Relaxed structures: Pm-3m CoGa(111) on P63/mmc BN(0001)

3 cells of CoGa(111) on 7 of BN(0001), with [11-2] along [5-4-10]; the film is strained by −4.7% and −4.7% in the plane and +4.7% along its normal. The learned potential PET-MAD placed the film on the substrate, for up to three pairs of terminations. DFT then relaxed up to 6 Å on each side of the interface, with the rest of the substrate held and the rest of the film rigid, and the same atoms of each slab alone.

The interface (42 B, 24 Co, 24 Ga and 42 N atoms), relaxed in r2SCAN+rVV10:
132
Lattice="-1.2511 6.5011 0 -5.0046 -4.3341 0 0 0 44.8" pbc="T T F"
B -4.988 -2.889 6.657
N -4.988 -1.444 6.656
N -2.486 -1.444 6.656
B -3.737 -0.722 6.657
B -1.234 -0.722 6.657
N -3.737 0.723 6.656
N -1.235 0.723 6.656
B -4.988 1.445 6.657
B -2.486 1.445 6.657
N -4.988 2.89 6.656
N -2.486 2.89 6.656
B -3.737 3.612 6.657
B -1.234 3.612 6.657
N -1.235 5.057 6.656
N -5.014 -2.898 9.979
B -5.014 -1.454 9.98
B -2.512 -1.454 9.98
N -3.763 -0.732 9.979
N -1.261 -0.731 9.979
B -3.763 0.713 9.98
B -1.261 0.713 9.98
N -5.014 1.436 9.979
N -2.512 1.436 9.979
B -5.014 2.88 9.98
B -2.512 2.88 9.98
N -3.763 3.603 9.979
N -1.261 3.603 9.979
B -1.261 5.047 9.98
B -5.005 -2.889 13.348
N -5.005 -1.445 13.348
N -2.502 -1.445 13.348
B -3.753 -0.722 13.348
B -1.251 -0.722 13.348
N -3.753 0.722 13.348
N -1.251 0.722 13.348
B -5.005 1.445 13.348
B -2.502 1.445 13.348
N -5.005 2.889 13.348
N -2.502 2.889 13.348
B -3.753 3.612 13.348
B -1.251 3.612 13.348
N -1.251 5.056 13.348
N -5.005 -2.889 16.584
B -5.005 -1.445 16.584
B -2.502 -1.445 16.584
N -3.753 -0.722 16.584
N -1.251 -0.722 16.584
B -3.753 0.722 16.584
B -1.251 0.722 16.584
N -5.005 1.445 16.584
N -2.502 1.445 16.584
B -5.005 2.889 16.584
B -2.502 2.889 16.584
N -3.753 3.612 16.584
N -1.251 3.612 16.584
B -1.251 5.056 16.584
B -5 -2.855 19.902
N -5 -1.41 19.896
N -2.497 -1.411 19.902
B -3.749 -0.688 19.899
B -1.247 -0.688 19.897
N -3.749 0.756 19.894
N -1.247 0.756 19.898
B -5 1.479 19.899
B -2.497 1.478 19.899
N -4.999 2.924 19.896
N -2.498 2.924 19.9
B -3.749 3.645 19.896
B -1.246 3.646 19.896
N -1.247 5.09 19.902
N -5.005 -2.829 23.024
N -3.743 -0.663 23.079
B -3.754 0.783 23.067
N -5.011 1.497 23.078
N -2.507 1.515 23.078
B -4.989 -1.396 23.184
B -1.249 0.803 23.186
B -5.023 2.942 23.186
B -2.517 -1.374 23.333
B -2.504 2.933 23.33
B -1.236 5.125 23.332
N -1.256 -0.645 23.391
N -3.766 3.66 23.39
N -1.235 3.668 23.386
Co -5.48 -0.632 25.522
Co -1.655 0.008 25.524
Co -4.123 3.005 25.525
Ga -5.003 -2.818 26.089
Ga -3.753 0.795 26.181
Ga -2.499 4.405 26.324
Co -3.375 -1.371 27.154
Co -5.815 1.552 27.154
Co -2.063 2.201 27.153
Ga -5.428 -0.645 27.963
Ga -1.666 0.061 27.966
Ga -4.158 2.966 27.964
Co -5.002 -2.817 28.869
Co -3.751 0.794 28.869
Co -2.499 4.406 28.883
Ga -3.34 -1.373 29.665
Ga -5.833 1.522 29.666
Ga -2.08 2.234 29.665
Co -5.421 -0.648 30.554
Co -1.667 0.069 30.554
Co -4.164 2.962 30.554
Ga -5.003 -2.817 31.388
Ga -3.751 0.794 31.388
Ga -2.5 4.406 31.388
Co -3.334 -1.372 32.245
Co -5.837 1.517 32.245
Co -2.083 2.239 32.245
Ga -5.42 -0.651 33.084
Ga -1.666 0.072 33.084
Ga -4.168 2.961 33.084
Co -5.003 -2.818 33.917
Co -3.752 0.794 33.917
Co -2.501 4.406 33.917
Ga -3.334 -1.373 34.794
Ga -5.837 1.516 34.794
Ga -2.083 2.238 34.794
Co -5.42 -0.651 35.591
Co -1.666 0.071 35.591
Co -4.169 2.961 35.591
Ga -5.003 -2.819 36.542
Ga -3.752 0.793 36.542
Ga -2.501 4.405 36.542
Co -3.334 -1.375 37.291
Co -5.837 1.514 37.291
Co -2.083 2.237 37.291
Ga -5.419 -0.652 38.224
Ga -1.666 0.07 38.224
Ga -4.168 2.959 38.224

The strained slab of Pm-3m CoGa(111) alone (24 Co and 24 Ga atoms), relaxed in r2SCAN+rVV10:
48
Lattice="-1.2511 6.5011 0 -5.0046 -4.3341 0 0 0 25.92" pbc="T T F"
Co -5.414 -0.648 6.659
Co -1.661 0.075 6.659
Co -4.163 2.964 6.659
Ga -4.997 -2.815 7.191
Ga -3.746 0.797 7.191
Ga -2.494 4.409 7.191
Co -3.329 -1.37 8.183
Co -5.831 1.519 8.183
Co -2.077 2.242 8.183
Ga -5.414 -0.648 9.021
Ga -1.66 0.075 9.021
Ga -4.163 2.964 9.021
Co -4.997 -2.815 9.901
Co -3.746 0.797 9.901
Co -2.495 4.409 9.901
Ga -3.33 -1.37 10.704
Ga -5.832 1.52 10.704
Ga -2.078 2.242 10.704
Co -5.415 -0.647 11.594
Co -1.662 0.075 11.594
Co -4.164 2.964 11.594
Ga -4.999 -2.814 12.425
Ga -3.748 0.798 12.425
Ga -2.497 4.41 12.425
Co -3.331 -1.369 13.282
Co -5.833 1.52 13.282
Co -2.08 2.242 13.282
Ga -5.416 -0.647 14.121
Ga -1.663 0.075 14.121
Ga -4.165 2.964 14.121
Co -4.999 -2.815 14.954
Co -3.748 0.797 14.954
Co -2.497 4.409 14.954
Ga -3.331 -1.37 15.831
Ga -5.833 1.519 15.831
Ga -2.08 2.242 15.831
Co -5.416 -0.648 16.628
Co -1.663 0.074 16.628
Co -4.165 2.964 16.628
Ga -4.999 -2.815 17.579
Ga -3.748 0.796 17.579
Ga -2.497 4.408 17.579
Co -3.331 -1.372 18.328
Co -5.833 1.517 18.328
Co -2.08 2.24 18.328
Ga -5.415 -0.649 19.261
Ga -1.662 0.073 19.261
Ga -4.164 2.963 19.261

The interface (42 B, 24 Co, 24 Ga and 42 N atoms), relaxed in r2SCAN+rVV10:
132
Lattice="-1.2511 6.5011 0 -5.0046 -4.3341 0 0 0 46.08" pbc="T T F"
B -4.988 -2.889 6.835
N -4.988 -1.444 6.835
N -2.486 -1.444 6.835
B -3.737 -0.722 6.835
B -1.234 -0.722 6.835
N -3.737 0.723 6.835
N -1.235 0.723 6.835
B -4.988 1.445 6.835
B -2.486 1.445 6.835
N -4.988 2.89 6.835
N -2.486 2.89 6.835
B -3.737 3.612 6.835
B -1.234 3.612 6.835
N -1.235 5.057 6.835
N -5.014 -2.898 10.158
B -5.014 -1.454 10.158
B -2.512 -1.454 10.158
N -3.763 -0.732 10.158
N -1.261 -0.731 10.158
B -3.763 0.713 10.158
B -1.261 0.713 10.158
N -5.014 1.436 10.158
N -2.512 1.436 10.158
B -5.014 2.88 10.158
B -2.512 2.88 10.158
N -3.763 3.603 10.158
N -1.261 3.603 10.158
B -1.261 5.047 10.158
B -5.005 -2.889 13.527
N -5.005 -1.445 13.527
N -2.502 -1.445 13.527
B -3.753 -0.722 13.527
B -1.251 -0.722 13.527
N -3.753 0.722 13.527
N -1.251 0.722 13.527
B -5.005 1.445 13.527
B -2.502 1.445 13.527
N -5.005 2.889 13.527
N -2.502 2.889 13.527
B -3.753 3.612 13.527
B -1.251 3.612 13.527
N -1.251 5.056 13.527
N -5.005 -2.889 16.762
B -5.005 -1.445 16.762
B -2.502 -1.445 16.762
N -3.753 -0.722 16.762
N -1.251 -0.722 16.762
B -3.753 0.722 16.762
B -1.251 0.722 16.762
N -5.005 1.445 16.762
N -2.502 1.445 16.762
B -5.005 2.889 16.762
B -2.502 2.889 16.762
N -3.753 3.612 16.762
N -1.251 3.612 16.762
B -1.251 5.056 16.762
B -4.983 -2.879 20.078
N -4.982 -1.434 20.077
N -2.48 -1.435 20.077
B -3.731 -0.712 20.077
B -1.229 -0.712 20.077
N -3.731 0.733 20.076
N -1.229 0.732 20.077
B -4.983 1.455 20.077
B -2.48 1.455 20.077
N -4.983 2.9 20.077
N -2.481 2.9 20.078
B -3.732 3.622 20.077
B -1.229 3.622 20.077
N -1.229 5.066 20.077
N -4.964 -2.873 23.348
B -4.962 -1.43 23.383
B -2.461 -1.428 23.389
N -3.713 -0.706 23.39
N -1.211 -0.705 23.368
B -3.715 0.738 23.386
B -1.209 0.739 23.368
N -4.965 1.46 23.356
N -2.462 1.461 23.39
B -4.966 2.904 23.36
B -2.463 2.905 23.397
N -3.713 3.627 23.39
N -1.21 3.628 23.399
B -1.211 5.076 23.375
Ga -2.122 0.419 26.62
Ga -4.612 3.307 26.622
Ga -0.876 4.02 26.613
Co -4.211 1.138 27.615
Co -0.45 1.859 27.616
Co -2.953 4.754 27.62
Ga -3.79 -1.027 28.288
Ga -2.539 2.583 28.286
Ga -1.287 6.196 28.293
Co -2.12 0.417 29.301
Co -4.621 3.306 29.301
Co -0.868 4.027 29.301
Ga -4.206 1.139 30.078
Ga -0.452 1.861 30.079
Ga -2.954 4.752 30.08
Co -3.788 -1.028 30.985
Co -2.537 2.584 30.985
Co -1.286 6.196 30.986
Ga -2.121 0.418 31.795
Ga -4.623 3.307 31.795
Ga -0.87 4.029 31.794
Co -4.207 1.14 32.66
Co -0.454 1.862 32.66
Co -2.956 4.752 32.66
Ga -3.79 -1.027 33.517
Ga -2.539 2.585 33.517
Ga -1.288 6.197 33.517
Co -2.122 0.417 34.342
Co -4.625 3.307 34.342
Co -0.871 4.029 34.342
Ga -4.207 1.139 35.212
Ga -0.454 1.862 35.212
Ga -2.956 4.751 35.212
Co -3.791 -1.028 36.027
Co -2.539 2.584 36.027
Co -1.288 6.196 36.027
Ga -2.123 0.417 36.902
Ga -4.625 3.306 36.902
Ga -0.871 4.029 36.902
Co -4.208 1.139 37.703
Co -0.455 1.862 37.703
Co -2.957 4.751 37.703
Ga -3.791 -1.027 38.719
Ga -2.54 2.584 38.719
Ga -1.289 6.196 38.719
Co -2.124 0.417 39.281
Co -4.626 3.307 39.281
Co -0.873 4.029 39.281

The strained slab of Pm-3m CoGa(111) alone (24 Co and 24 Ga atoms), relaxed in r2SCAN+rVV10:
48
Lattice="-1.2511 6.5011 0 -5.0046 -4.3341 0 0 0 25.92" pbc="T T F"
Ga -2.111 0.414 6.593
Ga -4.614 3.303 6.593
Ga -0.86 4.026 6.593
Co -4.198 1.137 7.599
Co -0.444 1.859 7.599
Co -2.946 4.748 7.599
Ga -3.782 -1.03 8.273
Ga -2.53 2.582 8.273
Ga -1.279 6.194 8.273
Co -2.112 0.414 9.281
Co -4.614 3.304 9.281
Co -0.861 4.026 9.281
Ga -4.198 1.137 10.06
Ga -0.445 1.859 10.06
Ga -2.947 4.749 10.06
Co -3.781 -1.03 10.966
Co -2.53 2.581 10.966
Co -1.278 6.193 10.966
Ga -2.114 0.415 11.776
Ga -4.616 3.304 11.776
Ga -0.863 4.027 11.776
Co -4.2 1.137 12.641
Co -0.446 1.86 12.641
Co -2.949 4.749 12.641
Ga -3.783 -1.03 13.497
Ga -2.531 2.582 13.497
Ga -1.28 6.194 13.497
Co -2.115 0.415 14.323
Co -4.617 3.304 14.323
Co -0.864 4.027 14.323
Ga -4.2 1.137 15.192
Ga -0.446 1.859 15.192
Ga -2.949 4.749 15.192
Co -3.783 -1.03 16.008
Co -2.532 2.581 16.008
Co -1.281 6.193 16.008
Ga -2.115 0.414 16.883
Ga -4.617 3.304 16.883
Ga -0.864 4.026 16.883
Co -4.2 1.137 17.684
Co -0.447 1.859 17.684
Co -2.949 4.748 17.684
Ga -3.784 -1.03 18.7
Ga -2.532 2.582 18.7
Ga -1.281 6.193 18.7
Co -2.116 0.414 19.262
Co -4.619 3.304 19.262
Co -0.865 4.026 19.262
